Relaxed point defects in AuOK (I4/mmm)

Each is one defect in a periodic cell, named by the atoms that it adds and removes. Nearby atoms may have rearranged, and its site needn't be the most stable one. Unless it was free, the lattice is the bulk crystal's, which may come from another functional.

One interstitial O atom (Au16K16O17, charge -2), relaxed in r2SCAN:
49
Lattice="0 0 -10.9957 9.7227 0 -5.4978 0 -9.7227 -5.4978" pbc="T T T"
Au 8.229 -8.232 -16.564
K 4.874 -7.915 -16.505
O 9.719 -6.839 -16.546
K 7.912 -4.877 -16.502
Au 1.491 -8.23 -16.407
O 9.721 -2.872 -16.427
Au 8.227 -1.494 -16.405
O 4.873 -7.736 -13.756
Au 3.38 -6.346 -13.765
O 1.99 -4.854 -13.761
O 7.734 -4.878 -13.753
Au 3.361 -3.365 -13.755
Au 6.345 -3.385 -13.765
O 4.851 -1.996 -13.761
K 0.001 -6.642 -13.725
Au 6.364 -6.367 -13.746
K 9.718 -3.083 -13.715
K 6.638 -0.005 -13.724
Au 1.481 -8.24 -11.055
Au 8.236 -1.484 -11.053
K 4.838 -7.918 -11.006
K 1.806 -4.882 -11.008
K 7.913 -4.841 -11.004
O 9.72 -2.885 -11.036
K 4.879 -1.809 -11.008
O 6.835 0.001 -11.048
Au 8.223 -8.225 -10.915
O 9.721 -6.85 -10.939
Au 1.495 -1.497 -10.902
O 2.871 0 -10.933
K 2.616 -9.722 -8.277
O 4.848 -7.731 -8.26
K 0.003 -7.111 -8.285
Au 3.364 -6.355 -8.255
Au 6.344 -6.345 -8.264
O 1.986 -4.874 -8.262
O 7.732 -4.85 -8.256
Au 3.374 -3.377 -8.272
Au 6.355 -3.366 -8.252
K 9.717 -2.622 -8.276
O 4.872 -1.991 -8.262
K 7.104 -0.007 -8.285
K 3.079 0.001 -8.219
Au 1.488 -1.492 -5.55
K 1.804 -4.845 -5.511
K 4.842 -1.806 -5.51
O 2.881 -0.001 -5.539
O 6.848 0 -5.441
O 0.001 -0.009 -3.36

One interstitial O atom (Au16K16O17, charge -1, atomic moments summing to 0.8 μB), relaxed in r2SCAN:
49
Lattice="0 0 -10.9957 9.7227 0 -5.4978 0 -9.7227 -5.4978" pbc="T T T"
Au 8.226 -8.228 -16.587
O 9.721 -6.853 -16.562
K 4.858 -7.905 -16.501
K 7.901 -4.861 -16.505
O 9.72 -2.872 -16.461
Au 1.49 -8.231 -16.445
Au 8.226 -1.495 -16.443
K 0.001 -6.651 -13.768
Au 3.376 -6.345 -13.757
O 1.989 -4.854 -13.767
O 7.73 -4.871 -13.755
Au 3.365 -3.368 -13.773
Au 6.344 -3.38 -13.762
K 9.718 -3.075 -13.757
O 4.852 -1.994 -13.771
K 6.648 -0.004 -13.766
O 4.867 -7.731 -13.749
Au 6.355 -6.358 -13.748
Au 1.492 -8.231 -11.081
O 9.721 -2.874 -11.051
Au 8.227 -1.496 -11.079
O 6.85 -0.002 -11.061
Au 8.225 -8.227 -10.954
K 4.857 -7.905 -11.004
O 9.721 -6.851 -10.977
K 1.818 -4.864 -11.015
K 7.9 -4.86 -11.007
K 4.862 -1.82 -11.018
O 2.869 -0.001 -10.964
Au 1.495 -1.498 -10.933
K 2.772 -9.721 -8.258
O 4.851 -7.732 -8.251
K 0.002 -6.95 -8.268
Au 3.366 -6.356 -8.258
O 1.989 -4.872 -8.269
O 7.73 -4.855 -8.257
Au 3.371 -3.375 -8.275
Au 6.353 -3.37 -8.264
K 9.718 -2.774 -8.257
O 4.868 -1.995 -8.272
K 3.072 0.001 -8.26
K 6.948 -0.005 -8.267
O 9.721 -0.001 -8.258
Au 6.344 -6.348 -8.249
Au 1.496 -1.5 -5.572
O 2.87 -0.002 -5.553
K 1.818 -4.865 -5.517
K 4.861 -1.82 -5.52
O 6.849 -0.001 -5.477

One interstitial K atom (Au16K17O16, charge +1), relaxed in r2SCAN:
49
Lattice="0 0 -10.9957 9.7227 0 -5.4978 0 -9.7227 -5.4978" pbc="T T T"
Au 8.224 -8.227 -16.469
K 4.858 -7.854 -16.503
O 9.722 -6.856 -16.477
K 7.85 -4.861 -16.5
O 4.845 -7.725 -13.752
K 0 -6.756 -13.765
Au 3.366 -6.355 -13.757
O 1.997 -4.876 -13.762
Au 3.366 -3.37 -13.764
Au 6.353 -3.372 -13.754
K 9.718 -2.97 -13.758
O 4.873 -2.003 -13.761
K 6.754 -0.004 -13.766
Au 6.349 -6.353 -13.747
O 7.722 -4.851 -13.749
Au 8.225 -8.226 -11.076
Au 1.495 -1.495 -11.055
Au 1.493 -8.229 -10.962
K 4.857 -7.856 -11.005
K 1.87 -4.864 -11.012
K 7.85 -4.861 -11.003
O 0 -2.869 -11.046
O 9.72 -2.87 -10.968
K 4.862 -1.871 -11.011
Au 8.225 -1.497 -10.963
O 2.868 0 -11.047
O 6.853 -0.002 -10.98
O 4.872 -7.724 -8.255
K 0 -6.472 -8.266
Au 3.373 -6.348 -8.258
O 1.996 -4.849 -8.264
Au 3.363 -3.368 -8.268
Au 6.347 -3.378 -8.253
K 9.718 -3.255 -8.258
O 4.847 -2.003 -8.263
K 2.964 0 -8.26
K 6.467 -0.004 -8.268
K 9.721 -0.001 -8.275
Au 6.354 -6.358 -8.247
O 7.722 -4.878 -8.25
Au 1.493 -8.23 -5.568
O -0.001 -6.855 -5.559
Au 8.229 -1.495 -5.569
O 6.855 -0.001 -5.562
K 1.869 -4.864 -5.514
K 4.862 -1.87 -5.514
Au 1.495 -1.5 -5.452
O 2.866 -0.002 -5.469
K 3.252 -0.001 -2.76

One interstitial Au atom (Au17K16O16, charge +1), relaxed in r2SCAN:
49
Lattice="0 0 -10.9957 9.7227 0 -5.4978 0 -9.7227 -5.4978" pbc="T T T"
Au 8.204 -8.208 -16.491
K 4.832 -7.867 -16.476
O 9.72 -6.843 -16.512
K 7.863 -4.835 -16.474
O 9.721 -2.863 -16.503
Au 9.715 -9.72 -14.742
K 0.002 -6.725 -13.767
K 9.719 -3.001 -13.762
K 6.721 -0.005 -13.769
O 4.851 -7.719 -13.726
Au 3.361 -6.359 -13.711
Au 6.348 -6.351 -13.731
O 2 -4.868 -13.736
O 7.718 -4.856 -13.723
Au 3.374 -3.377 -13.748
Au 6.359 -3.363 -13.709
O 4.867 -2.005 -13.735
Au 1.511 -8.211 -10.987
Au 8.236 -8.238 -11.039
K 4.882 -7.866 -10.979
O 9.721 -6.859 -11.013
K 7.861 -4.887 -10.977
K 1.856 -4.84 -10.987
O 9.72 -2.884 -11.005
K 4.836 -1.857 -10.987
Au 1.482 -1.485 -11.024
Au 8.205 -1.517 -10.987
O 2.861 0 -11.007
O 6.839 -0.002 -11.016
K 2.998 0.001 -8.265
K 3.121 -9.721 -8.219
O 4.868 -7.721 -8.226
K 0.001 -6.599 -8.222
Au 6.363 -6.365 -8.196
Au 3.382 -6.342 -8.242
O 2.002 -4.857 -8.238
O 7.721 -4.872 -8.222
Au 3.361 -3.364 -8.222
Au 6.339 -3.388 -8.243
K 9.718 -3.124 -8.218
O 4.855 -2.007 -8.238
K 6.594 -0.004 -8.222
Au 1.477 -8.243 -5.531
K 1.859 -4.891 -5.489
K 4.888 -1.861 -5.488
Au 1.513 -1.518 -5.472
Au 8.239 -1.482 -5.532
O 2.879 -0.002 -5.508
O 6.857 -0.001 -5.518

O in place of one K atom (Au16K15O17, charge -1), relaxed in r2SCAN:
48
Lattice="0 0 -10.9957 9.7227 0 -5.4978 0 -9.7227 -5.4978" pbc="T T T"
O 6.728 -9.54 -16.483
Au 8.167 -8.101 -16.477
K 4.734 -7.741 -16.468
K 7.881 -4.862 -16.458
Au 8.174 -1.615 -16.468
Au 1.44 -8.361 -16.43
K 0.099 -6.674 -13.753
K 3.053 -9.715 -13.713
K 6.709 -9.706 -13.721
O 4.885 -7.739 -13.727
Au 6.376 -6.357 -13.711
Au 3.398 -6.348 -13.665
O 7.742 -4.86 -13.713
Au 3.392 -3.376 -13.67
Au 6.368 -3.372 -13.718
O 4.88 -1.986 -13.734
K 6.704 -0.02 -13.719
O 2.035 -4.865 -13.605
O 2.891 -9.666 -10.968
Au 1.502 -8.172 -10.951
K 4.889 -7.894 -11
K 1.848 -4.865 -10.976
K 8.319 -4.862 -11.03
K 4.894 -1.831 -11.006
O 2.892 -0.065 -10.966
Au 8.129 -8.42 -10.934
O 9.618 -7.09 -10.886
O 0.005 -6.802 -10.949
O 0.002 -2.925 -10.936
O 9.61 -2.633 -10.871
Au 1.504 -1.56 -10.94
Au 8.125 -1.302 -10.923
Au 3.469 -6.362 -8.337
O 2.071 -4.86 -8.348
O 7.807 -4.866 -8.252
Au 3.468 -3.357 -8.347
Au 6.437 -3.372 -8.255
O 4.934 -1.992 -8.254
O 4.927 -7.734 -8.248
Au 6.435 -6.358 -8.248
K 0.025 -6.742 -8.107
K 0.012 -2.965 -8.106
O 1.432 -4.844 -7.003
K 4.739 -1.987 -5.478
O 6.73 -0.181 -5.486
Au 1.441 -1.373 -5.426
K 0.094 -3.055 -2.749
K 3.048 -0.01 -2.718

O in place of one K atom (Au16K15O17, charge -3), relaxed in r2SCAN:
48
Lattice="0 0 -10.9957 9.7227 0 -5.4978 0 -9.7227 -5.4978" pbc="T T T"
K 9.686 -6.661 -19.298
K 6.596 -9.687 -19.236
O 2.793 -9.72 -16.475
O 6.714 -9.631 -16.488
Au 8.119 -8.174 -16.477
K 4.686 -7.261 -16.508
O 9.652 -6.843 -16.49
K 7.676 -4.863 -16.505
O 9.643 -2.881 -16.487
O 4.819 -7.723 -13.654
O 7.706 -4.863 -13.661
O 4.819 -2.001 -13.665
Au 6.326 -6.358 -13.636
Au 3.32 -6.344 -13.613
O 1.944 -4.863 -13.608
Au 3.318 -3.378 -13.619
Au 6.322 -3.372 -13.645
Au 8.099 -8.311 -11.014
Au 1.416 -8.231 -10.995
O 9.589 -6.937 -11.012
K 1.719 -4.864 -10.972
O 9.588 -2.785 -11.009
Au 1.413 -1.498 -10.994
Au 8.106 -1.407 -11.012
K 4.798 -7.948 -10.93
K 7.94 -4.859 -10.942
K 4.805 -1.772 -10.941
O 1.938 -4.857 -8.363
Au 3.325 -6.339 -8.319
Au 6.336 -6.345 -8.253
O 7.754 -4.861 -8.294
Au 3.318 -3.372 -8.334
Au 6.331 -3.382 -8.264
K 9.683 -3.06 -8.298
O 4.812 -1.988 -8.262
K 3.025 -9.703 -8.227
O 4.811 -7.733 -8.248
K 0.014 -6.648 -8.19
K 0.005 -3.073 -8.192
K 3.024 -0.015 -8.229
K 6.6 -0.037 -8.239
O 5.262 -4.879 -6.392
Au 1.39 -8.254 -5.488
K 4.691 -2.481 -5.525
Au 1.395 -1.474 -5.484
Au 8.114 -1.546 -5.479
O 6.709 -0.091 -5.49
O 2.799 -0.007 -5.478

O in place of one K atom (Au16K15O17, charge -2, atomic moments summing to 0.8 μB), loosely relaxed in r2SCAN:
48
Lattice="0 0 -10.9957 9.7227 0 -5.4978 0 -9.7227 -5.4978" pbc="T T T"
K 9.702 -6.656 -19.301
K 6.614 -9.71 -19.239
O 2.813 -9.689 -16.488
O 6.702 -9.605 -16.495
Au 8.137 -8.168 -16.501
K 4.714 -7.539 -16.505
O 9.683 -6.851 -16.501
K 7.799 -4.86 -16.459
O 9.683 -2.874 -16.47
Au 8.144 -1.548 -16.473
O 4.815 -7.731 -13.7
K 9.721 -6.655 -13.683
Au 6.315 -6.358 -13.662
Au 3.322 -6.343 -13.67
O 1.948 -4.861 -13.657
O 7.695 -4.863 -13.676
Au 3.316 -3.375 -13.686
Au 6.312 -3.371 -13.679
K 9.718 -3.071 -13.664
O 4.816 -1.992 -13.715
Au 8.081 -8.327 -11.007
Au 1.439 -8.247 -11.002
K 4.786 -7.928 -10.973
O 9.555 -6.952 -11
K 1.786 -4.866 -10.996
K 7.933 -4.86 -10.956
O 9.553 -2.771 -10.973
K 4.792 -1.795 -10.983
Au 1.443 -1.482 -10.979
Au 8.083 -1.392 -10.989
O 1.937 -4.864 -8.362
O 4.81 -7.734 -8.268
Au 3.315 -6.345 -8.323
Au 3.309 -3.378 -8.337
Au 6.301 -3.384 -8.259
K 9.695 -3.065 -8.281
O 4.81 -1.995 -8.279
K 2.994 -9.713 -8.24
Au 6.309 -6.352 -8.249
O 7.698 -4.863 -8.241
K 2.993 -0.007 -8.241
K 6.614 -0.02 -8.243
O 5.201 -4.859 -6.047
Au 1.374 -8.251 -5.495
K 4.719 -2.176 -5.518
Au 1.382 -1.484 -5.473
O 6.704 -0.118 -5.494
O 2.812 -0.037 -5.492

O in place of one Au atom (Au15K16O17, charge -1), loosely relaxed in r2SCAN:
48
Lattice="0 0 -10.9957 9.7227 0 -5.4978 0 -9.7227 -5.4978" pbc="T T T"
O 6.85 -9.705 -16.494
Au 8.219 -8.207 -16.501
K 4.636 -7.994 -16.492
K 7.905 -4.874 -16.493
O 9.678 -2.84 -16.493
K 2.963 -9.711 -13.871
K 0.098 -6.808 -13.885
Au 6.385 -6.373 -13.759
O 7.77 -4.884 -13.761
Au 3.393 -3.371 -13.769
Au 6.384 -3.394 -13.798
O 4.898 -2.011 -13.796
O 4.874 -7.735 -13.737
Au 3.402 -6.34 -13.706
O 2.012 -4.861 -13.721
K 6.676 -0.008 -13.735
O 2.865 -9.721 -10.994
O 6.816 -9.706 -10.993
Au 1.484 -8.234 -10.997
Au 8.076 -8.132 -10.994
K 4.806 -7.883 -10.995
O 0.004 -6.848 -11.002
O 9.417 -6.633 -11
K 1.795 -4.841 -10.993
K 7.729 -4.735 -10.995
O 9.715 -2.857 -10.992
K 4.97 -2.016 -10.994
Au 1.565 -1.535 -10.996
Au 8.244 -1.458 -10.994
O 3.097 -0.311 -10.999
Au 3.402 -6.337 -8.277
O 2.011 -4.859 -8.266
K 0.024 -3.035 -8.265
K 6.678 -0.006 -8.256
O 4.874 -7.731 -8.249
Au 6.387 -6.373 -8.23
O 7.769 -4.882 -8.229
Au 3.393 -3.37 -8.224
Au 6.384 -3.392 -8.195
O 4.897 -2.009 -8.198
K 2.965 -9.71 -8.123
K 0.096 -6.812 -8.111
O 1.012 -7.404 -5.503
K 1.82 -4.91 -5.498
K 4.849 -1.817 -5.499
Au 1.494 -1.491 -5.492
Au 8.228 -1.447 -5.496
K 0.024 -3.034 -2.726

O in place of one Au atom (Au15K16O17, charge -3), relaxed in r2SCAN:
48
Lattice="0 0 -10.9957 9.7227 0 -5.4978 0 -9.7227 -5.4978" pbc="T T T"
K 9.711 -6.72 -19.289
K 6.649 -9.718 -19.226
K 4.522 -8.012 -16.578
Au 8.193 -8.241 -16.465
O 9.701 -6.881 -16.461
K 7.878 -4.921 -16.456
O 9.648 -2.94 -16.485
Au 8.179 -1.55 -16.466
Au 6.358 -6.365 -13.761
O 1.991 -4.878 -13.753
O 7.733 -4.871 -13.751
Au 3.367 -3.379 -13.765
Au 6.354 -3.381 -13.774
K 6.71 -9.685 -13.71
O 4.858 -7.739 -13.748
Au 3.375 -6.358 -13.737
O 4.862 -2.007 -13.742
Au 1.463 -8.264 -10.971
K 4.819 -7.902 -10.986
K 1.826 -4.906 -10.988
O 9.702 -2.894 -10.979
Au 8.237 -1.49 -10.987
O 6.831 -0.026 -10.976
Au 8.071 -8.19 -10.918
K 7.627 -4.739 -10.946
K 4.994 -2.097 -10.937
Au 1.547 -1.653 -10.927
O 9.25 -6.637 -10.848
O 3.099 -0.471 -10.849
O 4.985 -7.692 -8.353
Au 3.486 -6.232 -8.422
O 2.033 -4.725 -8.358
K 3.005 -0.014 -8.292
Au 6.429 -6.31 -8.224
Au 3.421 -3.288 -8.228
K 0.012 -3.062 -8.243
O 7.801 -4.794 -8.149
Au 6.428 -3.301 -8.112
O 4.942 -1.922 -8.137
K 2.892 -9.584 -7.969
K 0.13 -6.815 -7.978
O 2.386 -7.32 -6.866
K 1.697 -5.194 -5.581
K 4.804 -1.851 -5.453
Au 1.487 -1.533 -5.451
O 6.782 -0.087 -5.468
O 2.848 -0.026 -5.451
K 0.043 -3.027 -2.719

O in place of one Au atom (Au15K16O17, charge -2, atomic moments summing to 0.8 μB), loosely relaxed in r2SCAN:
48
Lattice="0 0 -10.9957 9.7227 0 -5.4978 0 -9.7227 -5.4978" pbc="T T T"
K 9.719 -6.733 -19.282
K 6.657 -9.719 -19.237
Au 8.198 -8.234 -16.47
K 4.564 -8.029 -16.546
O 9.705 -6.877 -16.458
O 9.652 -2.931 -16.48
Au 8.185 -1.542 -16.474
K 7.873 -4.911 -16.447
Au 6.351 -6.362 -13.75
Au 3.364 -3.376 -13.754
Au 6.353 -3.376 -13.759
K 6.708 -9.688 -13.715
O 4.853 -7.736 -13.74
Au 3.37 -6.358 -13.724
O 1.991 -4.876 -13.744
O 7.727 -4.869 -13.74
O 4.859 -2.004 -13.738
Au 1.468 -8.259 -10.965
K 4.831 -7.936 -10.996
K 1.79 -4.893 -10.996
K 7.686 -4.752 -10.954
O 9.71 -2.885 -10.984
Au 8.242 -1.483 -10.991
O 6.839 -0.016 -10.985
Au 8.093 -8.195 -10.919
O 9.313 -6.672 -10.858
K 4.979 -2.042 -10.949
Au 1.536 -1.63 -10.923
O 3.063 -0.414 -10.863
Au 3.471 -6.252 -8.375
O 4.949 -7.681 -8.331
O 2.043 -4.771 -8.332
K 2.993 -0.009 -8.288
Au 6.422 -6.312 -8.224
O 7.788 -4.806 -8.153
Au 3.415 -3.301 -8.225
K 0.009 -3.064 -8.244
Au 6.416 -3.312 -8.129
O 4.924 -1.939 -8.149
K 2.911 -9.649 -8.008
K 0.072 -6.81 -8.011
O 2.396 -7.323 -6.91
K 1.69 -5.16 -5.55
Au 1.492 -1.527 -5.462
O 6.791 -0.078 -5.477
O 2.851 -0.021 -5.454
K 4.815 -1.855 -5.449
K 0.038 -3.023 -2.72

K in place of one O atom (Au16K17O15, charge +1), loosely relaxed in r2SCAN:
48
Lattice="0 0 -10.9957 9.7227 0 -5.4978 0 -9.7227 -5.4978" pbc="T T T"
O 6.861 -9.717 -16.484
Au 1.425 -8.461 -16.534
Au 8.211 -8.214 -16.505
O 9.701 -6.839 -16.533
K 7.942 -4.831 -16.474
K 4.923 -6.832 -16.387
K 0.001 -6.724 -13.792
K 9.679 -6.707 -13.755
K 9.721 -2.997 -13.783
K 6.889 -0.003 -13.82
O 4.839 -7.674 -13.708
Au 3.341 -6.297 -13.66
O 1.969 -4.807 -13.717
O 7.696 -4.794 -13.723
Au 3.319 -3.296 -13.712
Au 6.321 -3.304 -13.74
Au 6.338 -6.296 -13.638
O 4.818 -1.912 -13.632
K 4.471 -0.032 -11.701
Au 1.456 -8.22 -11.118
O 6.879 -9.719 -11.039
Au 8.25 -8.215 -11.047
K 4.857 -7.93 -10.964
K 7.956 -4.89 -10.977
K 1.748 -4.849 -10.968
O 0.009 -2.882 -11.018
O 9.696 -2.877 -11.021
Au 8.206 -1.501 -10.996
Au 1.422 -1.266 -11.035
K 4.923 -2.959 -10.904
K 2.621 -9.711 -8.506
K 3.033 -0.002 -8.297
K 6.651 -0.002 -8.266
Au 3.327 -6.425 -8.202
Au 6.324 -6.43 -8.225
O 1.972 -4.916 -8.217
O 7.694 -4.934 -8.224
Au 3.339 -3.422 -8.166
K 9.674 -3.014 -8.249
O 4.841 -2.05 -8.227
O 4.816 -7.82 -8.114
Au 6.336 -3.433 -8.15
Au 1.457 -1.503 -5.608
O 2.828 0.001 -5.649
O 0.017 -6.84 -5.531
K 1.753 -4.872 -5.473
K 4.858 -1.791 -5.477
Au 8.246 -1.503 -5.538

K in place of one O atom (Au16K17O15, charge -1), relaxed in r2SCAN:
48
Lattice="0 0 -10.9957 9.7227 0 -5.4978 0 -9.7227 -5.4978" pbc="T T T"
K 4.545 -9.707 -17.254
Au 1.9 -8.182 -16.548
Au 8.22 -8.224 -16.482
O 9.698 -6.847 -16.527
K 7.806 -4.936 -16.473
O 9.432 -3.037 -16.526
O 6.864 -9.718 -16.431
K 4.903 -6.813 -16.399
K 0.028 -6.754 -13.871
K 6.913 -0.005 -13.852
K 3.066 -9.714 -13.823
Au 6.331 -3.308 -13.754
O 4.863 -7.687 -13.705
K 9.703 -6.717 -13.652
Au 3.355 -6.306 -13.668
O 1.977 -4.818 -13.727
O 7.711 -4.795 -13.726
Au 3.337 -3.308 -13.725
O 4.837 -1.909 -13.673
Au 6.351 -6.299 -13.646
Au 1.455 -8.224 -11.104
Au 8.111 -8.176 -11.023
K 4.819 -7.898 -10.967
O 9.442 -6.713 -11.008
K 1.658 -4.783 -10.978
K 7.81 -4.803 -10.978
O 9.686 -2.879 -11.035
Au 1.951 -1.551 -10.975
Au 8.216 -1.493 -10.983
K 4.939 -2.854 -10.881
K 0.023 -2.977 -8.384
Au 6.343 -6.426 -8.257
O 4.85 -7.824 -8.187
Au 3.345 -6.423 -8.226
O 1.984 -4.91 -8.227
O 7.717 -4.933 -8.226
Au 3.357 -3.413 -8.174
K 9.693 -3.014 -8.162
O 4.873 -2.037 -8.198
K 6.688 -0.003 -8.211
Au 6.351 -3.434 -8.139
Au 1.453 -1.511 -5.605
O 2.827 -0.007 -5.634
K 1.652 -4.931 -5.486
K 4.819 -1.83 -5.475
Au 8.113 -1.564 -5.53
O 6.766 -0.008 -5.515
K 2.601 -0.013 -2.973

K in place of one O atom (Au16K17O15, charge -2, atomic moments summing to 0.4 μB), loosely relaxed in r2SCAN:
48
Lattice="0 0 -10.9957 9.7227 0 -5.4978 0 -9.7227 -5.4978" pbc="T T T"
Au 1.918 -8.16 -16.57
Au 8.23 -8.221 -16.5
O 9.704 -6.842 -16.547
K 7.78 -4.955 -16.461
O 9.434 -3.062 -16.502
O 6.844 -9.686 -16.443
K 4.985 -6.969 -16.348
K 0.023 -6.739 -13.87
K 6.924 -0.001 -13.859
K 3.056 -9.707 -13.831
Au 3.331 -3.313 -13.761
Au 6.341 -3.31 -13.762
K 6.687 -9.721 -13.719
K 9.699 -6.705 -13.677
O 1.973 -4.828 -13.712
O 7.711 -4.804 -13.701
O 4.842 -1.917 -13.728
O 4.863 -7.694 -13.647
Au 3.351 -6.315 -13.625
Au 6.353 -6.306 -13.594
K 4.517 -0.032 -11.839
Au 1.461 -8.223 -11.124
Au 8.133 -8.167 -11.046
O 9.446 -6.694 -11.021
K 1.66 -4.791 -10.96
K 7.802 -4.776 -10.957
O 9.669 -2.863 -11.021
Au 1.877 -1.502 -10.98
Au 8.196 -1.475 -10.982
K 4.832 -7.932 -10.93
K 4.943 -2.849 -10.905
K 0.016 -2.99 -8.356
O 4.869 -7.823 -8.176
Au 3.34 -6.428 -8.196
Au 6.351 -6.417 -8.231
O 1.982 -4.901 -8.205
O 7.714 -4.915 -8.211
Au 3.35 -3.404 -8.181
Au 6.357 -3.408 -8.159
K 9.693 -3.015 -8.163
O 4.866 -2.024 -8.237
Au 1.442 -1.502 -5.605
O 2.832 -0.009 -5.639
K 1.657 -4.921 -5.473
K 4.834 -1.81 -5.498
Au 8.135 -1.573 -5.53
O 6.795 -0.01 -5.535
K 2.563 -0.004 -2.988

Au in place of one O atom (Au17K16O15, charge +1), loosely relaxed in r2SCAN:
48
Lattice="0 0 -10.9957 9.7227 0 -5.4978 0 -9.7227 -5.4978" pbc="T T T"
K 9.711 -6.779 -19.273
Au 1.835 -8.378 -16.524
Au 7.89 -8.25 -16.523
O 9.459 -6.97 -16.523
K 4.919 -6.8 -16.484
K 7.998 -4.75 -16.511
Au 8.455 -1.43 -16.508
K 9.71 -6.779 -13.764
O 1.922 -4.861 -13.755
O 7.771 -4.863 -13.758
Au 3.321 -3.387 -13.822
Au 6.366 -3.394 -13.842
K 9.709 -2.948 -13.767
O 4.845 -2.052 -13.828
K 6.609 -0.007 -13.776
O 4.845 -7.671 -13.678
Au 3.325 -6.332 -13.688
Au 6.372 -6.336 -13.667
Au 1.276 -8.284 -11.026
Au 8.451 -8.291 -11.017
K 4.88 -7.938 -10.995
K 8.012 -4.975 -11.006
K 1.739 -4.945 -11.003
K 4.927 -2.92 -11.014
O 9.46 -2.753 -11.012
O 0.283 -2.728 -11.009
Au 7.891 -1.472 -11.015
Au 1.838 -1.348 -11.018
Au 4.177 0.001 -11.033
O 6.409 -0.001 -11.018
O 4.844 -7.681 -8.293
Au 3.328 -6.337 -8.303
Au 6.364 -6.337 -8.318
O 1.926 -4.865 -8.257
O 7.77 -4.869 -8.262
K 9.705 -2.947 -8.255
K 6.605 -0.001 -8.261
Au 3.329 -3.393 -8.207
Au 6.367 -3.399 -8.19
O 4.848 -2.054 -8.21
K 3.02 -0.001 -8.131
O 0.281 -6.996 -5.523
K 1.732 -4.781 -5.512
K 4.887 -1.787 -5.521
Au 1.28 -1.443 -5.517
O 2.717 0 -5.528
O 7.007 -0.001 -5.518
K 3.005 -0.002 -2.925

Au in place of one O atom (Au17K16O15, charge -1), loosely relaxed in r2SCAN:
48
Lattice="0 0 -10.9957 9.7227 0 -5.4978 0 -9.7227 -5.4978" pbc="T T T"
Au 2.796 -9.718 -16.523
Au 8.248 -8.268 -16.526
K 5.064 -7.609 -16.506
K 7.732 -5.028 -16.51
O 9.474 -3.232 -16.457
Au 8.266 -1.616 -16.483
K -0.001 -6.658 -13.828
K 9.701 -6.648 -13.766
O 2.006 -4.86 -13.754
O 7.705 -4.863 -13.764
Au 3.375 -3.355 -13.767
Au 6.346 -3.366 -13.823
O 4.877 -1.974 -13.813
K 6.731 -0.002 -13.773
O 4.873 -7.749 -13.712
Au 3.379 -6.358 -13.749
Au 6.347 -6.36 -13.705
K 9.702 -3.08 -13.748
Au 1.516 -8.27 -11.039
Au 8.242 -8.118 -11.032
K 4.942 -7.894 -11.004
O 0.014 -6.915 -11.045
O 9.442 -6.497 -11.044
K 1.922 -5.129 -11.009
K 7.718 -4.686 -11.008
K 5.076 -2.107 -11.019
Au 8.251 -1.456 -10.989
O 6.841 0 -11.01
Au 1.624 -2.189 -10.91
K 3.08 -9.705 -8.434
O 4.892 -7.742 -8.297
Au 3.382 -6.36 -8.254
Au 6.364 -6.354 -8.308
O 2.002 -4.866 -8.262
O 7.725 -4.856 -8.258
Au 3.371 -3.359 -8.286
Au 6.357 -3.366 -8.218
O 4.883 -1.98 -8.243
K 6.725 -0.002 -8.249
K 3.064 -0.01 -8.124
Au 1.581 -7.558 -5.604
K 1.915 -4.617 -5.51
O 0.014 -2.813 -5.472
K 4.947 -1.838 -5.53
Au 1.522 -1.466 -5.497
O 2.938 -0.004 -5.53
O 7.001 -0.015 -5.514
K 0.002 -3.059 -2.691
